Relaxed structures from a DFT study of Mo(CO)4 adsorbed on Mo(110)

They can include metastable forms and reference structures, such as a clean host or a free molecule. Learned potentials proposed many of the starting structures, and made any amorphous part.

A slab (C4Mo65O4), relaxed in rev-vdW-DF2 with the first 32 atoms held:
73
Lattice="10.9074 0 0 -3.6358 10.2836 0 0 0 25" pbc="T T F"
Mo 0 0 6
Mo 2.727 0 6
Mo 5.454 0 6
Mo 8.181 0 6
Mo -0.909 2.571 6
Mo 1.818 2.571 6
Mo 4.545 2.571 6
Mo 7.272 2.571 6
Mo -1.818 5.142 6
Mo 0.909 5.142 6
Mo 3.636 5.142 6
Mo 6.363 5.142 6
Mo -2.727 7.713 6
Mo 0 7.713 6
Mo 2.727 7.713 6
Mo 5.454 7.713 6
Mo 0.909 1.285 8.226
Mo 3.636 1.285 8.226
Mo 6.363 1.285 8.226
Mo 9.089 1.285 8.226
Mo 0 3.856 8.226
Mo 2.727 3.856 8.226
Mo 5.454 3.856 8.226
Mo 8.181 3.856 8.226
Mo -0.909 6.427 8.226
Mo 1.818 6.427 8.226
Mo 4.545 6.427 8.226
Mo 7.272 6.427 8.226
Mo -1.818 8.998 8.226
Mo 0.909 8.998 8.226
Mo 3.636 8.998 8.226
Mo 6.363 8.998 8.226
Mo 1.837 2.59 10.44
Mo 9.081 5.123 10.445
Mo 3.631 5.183 10.447
Mo 5.44 7.704 10.436
Mo 8.148 7.69 10.446
Mo 2.726 0.005 10.457
Mo 5.464 0.016 10.454
Mo -0.894 2.57 10.476
Mo 4.542 2.622 10.451
Mo 7.278 2.567 10.459
Mo 6.362 5.141 10.477
Mo 0.911 5.152 10.508
Mo -0.009 7.702 10.47
Mo 2.724 7.712 10.473
Mo 4.57 10.265 10.477
Mo 7.273 10.27 10.469
Mo 6.394 1.294 12.587
Mo 9.032 1.33 12.609
Mo -0.046 3.843 12.621
Mo 5.44 3.836 12.575
Mo 8.215 3.867 12.612
Mo 4.481 6.414 12.6
Mo 7.265 6.427 12.564
Mo -1.82 8.932 12.597
Mo 3.674 8.999 12.605
Mo 0.987 9.054 12.619
Mo 0.849 1.285 12.668
Mo 3.68 1.263 12.651
Mo -0.918 6.441 12.68
Mo 1.84 6.392 12.689
Mo 2.68 3.788 12.751
Mo 6.364 8.997 12.765
C -3.103 10.101 14.103
C -0.402 8.323 14.15
C 2.487 2.481 14.299
O 0.254 7.177 14.372
Mo 2.717 0.002 14.653
O 6.895 9.436 14.761
O 2.354 1.997 15.448
C 0.827 10.083 15.743
O 1.777 9.895 16.364

A slab (C4Mo65O4), relaxed in rev-vdW-DF2 with the first 32 atoms held:
73
Lattice="10.9074 0 0 -3.6358 10.2836 0 0 0 25" pbc="T T F"
Mo 0 0 6
Mo 2.727 0 6
Mo 5.454 0 6
Mo 8.181 0 6
Mo -0.909 2.571 6
Mo 1.818 2.571 6
Mo 4.545 2.571 6
Mo 7.272 2.571 6
Mo -1.818 5.142 6
Mo 0.909 5.142 6
Mo 3.636 5.142 6
Mo 6.363 5.142 6
Mo -2.727 7.713 6
Mo 0 7.713 6
Mo 2.727 7.713 6
Mo 5.454 7.713 6
Mo 0.909 1.285 8.226
Mo 3.636 1.285 8.226
Mo 6.363 1.285 8.226
Mo 9.089 1.285 8.226
Mo 0 3.856 8.226
Mo 2.727 3.856 8.226
Mo 5.454 3.856 8.226
Mo 8.181 3.856 8.226
Mo -0.909 6.427 8.226
Mo 1.818 6.427 8.226
Mo 4.545 6.427 8.226
Mo 7.272 6.427 8.226
Mo -1.818 8.998 8.226
Mo 0.909 8.998 8.226
Mo 3.636 8.998 8.226
Mo 6.363 8.998 8.226
Mo 5.449 0.015 10.439
Mo 1.801 2.542 10.438
Mo 6.377 5.123 10.44
Mo -2.725 7.729 10.435
Mo 8.209 0.017 10.472
Mo 10.893 0.014 10.485
Mo 4.53 2.578 10.47
Mo 7.282 2.579 10.461
Mo 9.983 2.58 10.479
Mo 0.912 5.114 10.472
Mo 3.603 5.123 10.452
Mo -1.811 5.154 10.47
Mo 0.02 7.704 10.492
Mo 2.727 7.7 10.468
Mo 5.461 7.731 10.451
Mo -0.905 10.278 10.45
Mo 0.953 1.316 12.554
Mo 3.643 1.28 12.625
Mo 6.308 1.329 12.597
Mo 5.49 3.828 12.637
Mo 8.186 3.798 12.624
Mo 0.028 3.866 12.602
Mo -0.902 6.429 12.578
Mo 4.666 6.366 12.574
Mo -1.853 8.991 12.603
Mo 9.001 1.268 12.698
Mo 2.766 3.942 12.71
Mo 7.344 6.37 12.708
Mo 6.413 8.949 12.699
Mo 0.778 9.075 12.698
Mo 3.49 9.092 12.686
Mo 1.884 6.467 12.756
C 3.343 5.209 14.227
C 2.252 8.077 14.224
C 4.949 9.362 14.309
O 9.499 0.008 14.441
C 6.437 6.713 14.444
O 0.98 7.82 14.446
Mo 4.143 7.556 14.729
O 3.478 5.618 15.416
O 6.058 6.915 15.594

A slab (C4Mo65O4), relaxed in rev-vdW-DF2 with the first 32 atoms held:
73
Lattice="10.9074 0 0 -3.6358 10.2836 0 0 0 25" pbc="T T F"
Mo 0 0 6
Mo 2.727 0 6
Mo 5.454 0 6
Mo 8.181 0 6
Mo -0.909 2.571 6
Mo 1.818 2.571 6
Mo 4.545 2.571 6
Mo 7.272 2.571 6
Mo -1.818 5.142 6
Mo 0.909 5.142 6
Mo 3.636 5.142 6
Mo 6.363 5.142 6
Mo -2.727 7.713 6
Mo 0 7.713 6
Mo 2.727 7.713 6
Mo 5.454 7.713 6
Mo 0.909 1.285 8.226
Mo 3.636 1.285 8.226
Mo 6.363 1.285 8.226
Mo 9.089 1.285 8.226
Mo 0 3.856 8.226
Mo 2.727 3.856 8.226
Mo 5.454 3.856 8.226
Mo 8.181 3.856 8.226
Mo -0.909 6.427 8.226
Mo 1.818 6.427 8.226
Mo 4.545 6.427 8.226
Mo 7.272 6.427 8.226
Mo -1.818 8.998 8.226
Mo 0.909 8.998 8.226
Mo 3.636 8.998 8.226
Mo 6.363 8.998 8.226
Mo -0.907 2.594 10.444
Mo -1.795 5.157 10.425
Mo -0.029 7.69 10.419
Mo 1.802 10.244 10.43
Mo 10.885 0.024 10.482
Mo 1.822 2.569 10.47
Mo 4.539 2.573 10.467
Mo 7.29 2.584 10.455
Mo 0.926 5.138 10.472
Mo 3.655 5.131 10.469
Mo 6.376 5.134 10.482
Mo 2.717 7.698 10.473
Mo 5.438 7.716 10.454
Mo 8.165 7.723 10.457
Mo -0.915 10.275 10.465
Mo 4.543 10.282 10.511
Mo 0.902 1.315 12.596
Mo 3.594 1.329 12.624
Mo 6.249 1.274 12.576
Mo 2.801 3.839 12.625
Mo -0.027 3.864 12.594
Mo 8.251 3.876 12.626
Mo -0.896 6.448 12.567
Mo 1.845 6.418 12.583
Mo 4.574 6.422 12.613
Mo 7.283 6.45 12.57
Mo -1.755 9.011 12.604
Mo 0.894 9.001 12.624
Mo 5.453 3.911 12.73
Mo 3.657 8.935 12.706
Mo 6.439 8.963 12.673
Mo 9.093 1.321 12.78
C 7.404 2.346 14.062
C 2.104 9.771 14.152
O 7.012 3.624 14.34
C 5.568 10.11 14.418
O 6.425 9.237 14.784
Mo 7.415 0.55 14.964
O 1.997 9.921 15.449
C 7.929 1.562 16.708
O 8.232 2.204 17.611

A slab (C4Mo65O4), relaxed in rev-vdW-DF2 with the first 32 atoms held:
73
Lattice="10.9074 0 0 -3.6358 10.2836 0 0 0 25" pbc="T T F"
Mo 0 0 6
Mo 2.727 0 6
Mo 5.454 0 6
Mo 8.181 0 6
Mo -0.909 2.571 6
Mo 1.818 2.571 6
Mo 4.545 2.571 6
Mo 7.272 2.571 6
Mo -1.818 5.142 6
Mo 0.909 5.142 6
Mo 3.636 5.142 6
Mo 6.363 5.142 6
Mo -2.727 7.713 6
Mo 0 7.713 6
Mo 2.727 7.713 6
Mo 5.454 7.713 6
Mo 0.909 1.285 8.226
Mo 3.636 1.285 8.226
Mo 6.363 1.285 8.226
Mo 9.089 1.285 8.226
Mo 0 3.856 8.226
Mo 2.727 3.856 8.226
Mo 5.454 3.856 8.226
Mo 8.181 3.856 8.226
Mo -0.909 6.427 8.226
Mo 1.818 6.427 8.226
Mo 4.545 6.427 8.226
Mo 7.272 6.427 8.226
Mo -1.818 8.998 8.226
Mo 0.909 8.998 8.226
Mo 3.636 8.998 8.226
Mo 6.363 8.998 8.226
Mo 1.837 2.59 10.439
Mo 9.081 5.123 10.445
Mo 3.631 5.182 10.447
Mo 5.44 7.704 10.436
Mo 8.148 7.69 10.446
Mo 2.726 0.004 10.457
Mo 5.464 0.016 10.454
Mo -0.894 2.57 10.476
Mo 4.542 2.622 10.452
Mo 7.278 2.567 10.459
Mo 6.362 5.141 10.477
Mo 0.911 5.152 10.508
Mo -0.009 7.701 10.47
Mo 2.724 7.712 10.474
Mo 4.57 10.265 10.477
Mo 7.273 10.27 10.469
Mo 6.394 1.294 12.587
Mo 9.031 1.33 12.609
Mo -0.046 3.842 12.621
Mo 5.44 3.835 12.575
Mo 8.214 3.867 12.612
Mo 4.48 6.414 12.6
Mo 7.265 6.426 12.564
Mo -1.82 8.931 12.597
Mo 3.673 8.999 12.606
Mo 0.988 9.055 12.62
Mo 0.85 1.286 12.669
Mo 3.68 1.262 12.65
Mo -0.918 6.44 12.679
Mo 1.84 6.392 12.688
Mo 2.679 3.787 12.752
Mo 6.365 8.997 12.765
C -3.102 10.102 14.103
C -0.404 8.321 14.151
C 2.491 2.48 14.3
O 0.255 7.177 14.37
Mo 2.718 0 14.654
O 6.897 9.438 14.761
O 2.36 1.996 15.45
C 0.816 10.053 15.756
O 1.759 9.837 16.379

A slab (C4Mo65O4), relaxed in rev-vdW-DF2 with the first 32 atoms held:
73
Lattice="10.9074 0 0 -3.6358 10.2836 0 0 0 25" pbc="T T F"
Mo 0 0 6
Mo 2.727 0 6
Mo 5.454 0 6
Mo 8.181 0 6
Mo -0.909 2.571 6
Mo 1.818 2.571 6
Mo 4.545 2.571 6
Mo 7.272 2.571 6
Mo -1.818 5.142 6
Mo 0.909 5.142 6
Mo 3.636 5.142 6
Mo 6.363 5.142 6
Mo -2.727 7.713 6
Mo 0 7.713 6
Mo 2.727 7.713 6
Mo 5.454 7.713 6
Mo 0.909 1.285 8.226
Mo 3.636 1.285 8.226
Mo 6.363 1.285 8.226
Mo 9.089 1.285 8.226
Mo 0 3.856 8.226
Mo 2.727 3.856 8.226
Mo 5.454 3.856 8.226
Mo 8.181 3.856 8.226
Mo -0.909 6.427 8.226
Mo 1.818 6.427 8.226
Mo 4.545 6.427 8.226
Mo 7.272 6.427 8.226
Mo -1.818 8.998 8.226
Mo 0.909 8.998 8.226
Mo 3.636 8.998 8.226
Mo 6.363 8.998 8.226
Mo -0.88 2.607 10.427
Mo 1.86 2.612 10.424
Mo 0.923 5.182 10.431
Mo 2.689 7.691 10.443
Mo 5.422 7.676 10.434
Mo 4.512 10.227 10.42
Mo 0.003 0 10.486
Mo 2.722 0.028 10.48
Mo 4.585 2.574 10.46
Mo 7.281 2.559 10.483
Mo -1.811 5.14 10.484
Mo 3.652 5.137 10.457
Mo 6.383 5.113 10.473
Mo -0.033 7.74 10.496
Mo 8.155 7.71 10.457
Mo 1.804 10.278 10.518
Mo 9.104 1.258 12.516
Mo 1.016 1.488 12.639
Mo 5.522 3.773 12.616
Mo 0.042 3.906 12.644
Mo 2.744 3.89 12.563
Mo -0.921 6.448 12.585
Mo 1.8 6.449 12.584
Mo 4.529 6.418 12.573
Mo 7.293 6.374 12.616
Mo 0.866 8.95 12.641
Mo 3.651 1.276 12.717
Mo 6.34 1.271 12.713
Mo 8.189 3.9 12.735
Mo 6.292 8.847 12.651
Mo -1.979 9.002 12.706
Mo 3.62 8.957 12.671
C -0.639 2.23 13.99
C 5.049 10.025 14.061
C 1.902 0.211 14.227
O -0.435 10.092 14.276
O -1.126 3.435 14.378
O 3.739 10.2 14.38
Mo 10.713 0.27 14.58
C 10.093 0.833 16.451
O 9.707 1.187 17.477

A slab (C4Mo65O4), relaxed in rev-vdW-DF2 with the first 32 atoms held:
73
Lattice="10.9074 0 0 -3.6358 10.2836 0 0 0 25" pbc="T T F"
Mo 0 0 6
Mo 2.727 0 6
Mo 5.454 0 6
Mo 8.181 0 6
Mo -0.909 2.571 6
Mo 1.818 2.571 6
Mo 4.545 2.571 6
Mo 7.272 2.571 6
Mo -1.818 5.142 6
Mo 0.909 5.142 6
Mo 3.636 5.142 6
Mo 6.363 5.142 6
Mo -2.727 7.713 6
Mo 0 7.713 6
Mo 2.727 7.713 6
Mo 5.454 7.713 6
Mo 0.909 1.285 8.226
Mo 3.636 1.285 8.226
Mo 6.363 1.285 8.226
Mo 9.089 1.285 8.226
Mo 0 3.856 8.226
Mo 2.727 3.856 8.226
Mo 5.454 3.856 8.226
Mo 8.181 3.856 8.226
Mo -0.909 6.427 8.226
Mo 1.818 6.427 8.226
Mo 4.545 6.427 8.226
Mo 7.272 6.427 8.226
Mo -1.818 8.998 8.226
Mo 0.909 8.998 8.226
Mo 3.636 8.998 8.226
Mo 6.363 8.998 8.226
Mo 0.01 0.047 10.437
Mo 2.736 0.011 10.439
Mo 4.537 2.539 10.422
Mo -0.91 2.599 10.449
Mo 0.883 5.139 10.449
Mo 6.355 5.131 10.449
Mo 2.724 7.689 10.45
Mo 5.444 7.733 10.445
Mo 8.201 0.016 10.461
Mo 1.812 2.577 10.471
Mo 7.284 2.558 10.498
Mo 3.601 5.113 10.451
Mo -1.822 5.151 10.485
Mo -2.717 7.724 10.458
Mo 0.003 7.704 10.506
Mo 1.84 10.263 10.496
Mo 0.91 1.288 12.557
Mo 3.641 1.287 12.601
Mo 6.304 1.329 12.606
Mo 8.197 3.822 12.626
Mo -0.042 3.88 12.605
Mo 2.712 3.868 12.554
Mo 4.57 6.404 12.569
Mo 7.276 6.381 12.627
Mo 6.451 9.043 12.579
Mo 0.873 9.054 12.586
Mo 5.47 3.914 12.728
Mo -0.877 6.388 12.665
Mo -1.848 9.001 12.691
Mo 9.068 1.258 12.805
Mo 1.815 6.467 12.784
Mo 3.581 9.016 12.793
C 3.32 7.301 14.219
C 7.511 7.888 14.187
C 5.043 9.813 14.16
C 5.698 5.149 14.323
O -2.099 7.526 14.293
Mo 5.423 7.752 14.54
O 8.899 0.674 14.778
O 2.311 6.685 14.777
O 5.758 5.71 15.421
